Relaxed structures: NbSF2

Biaxial strain was applied to NbSF2 in the (001) plane. Positive strain is tensile. Indices refer to the conventional cell of the ordered crystal (P4/mmm). The atoms and the rest of the lattice relaxed, so that the only stress is the imposed one.

NbSF2 (P4/mmm), -1.5% biaxial strain in the (001) plane, relaxed in PBEsol (VASP):
{"group": "P4/mmm", "cell": {"a": 3.991, "c": 4.686}, "sites": [["F", "2e", 0, 0.5, 0.5], ["Nb", "1d", 0.5, 0.5, 0.5], ["S", "1c", 0.5, 0.5, 0]]}

NbSF2 (P4/mmm), -3% biaxial strain in the (001) plane, relaxed in PBEsol (VASP):
{"group": "P4/mmm", "cell": {"a": 3.93, "c": 4.694}, "sites": [["F", "2e", 0, 0.5, 0.5], ["Nb", "1d", 0.5, 0.5, 0.5], ["S", "1c", 0.5, 0.5, 0]]}

NbSF2 (P4/mmm), -4.5% biaxial strain in the (001) plane, relaxed in PBEsol (VASP):
{"group": "P4/mmm", "cell": {"a": 3.869, "c": 4.703}, "sites": [["F", "2e", 0, 0.5, 0.5], ["Nb", "1d", 0.5, 0.5, 0.5], ["S", "1c", 0.5, 0.5, 0]]}

NbSF2 (P4/mmm), -4.5% biaxial strain in the (001) plane, other dimensions held, relaxed in PBEsol (VASP):
{"group": "P4/mmm", "cell": {"a": 3.869, "c": 4.677}, "sites": [["F", "2e", 0, 0.5, 0.5], ["Nb", "1d", 0.5, 0.5, 0.5], ["S", "1c", 0.5, 0.5, 0]]}
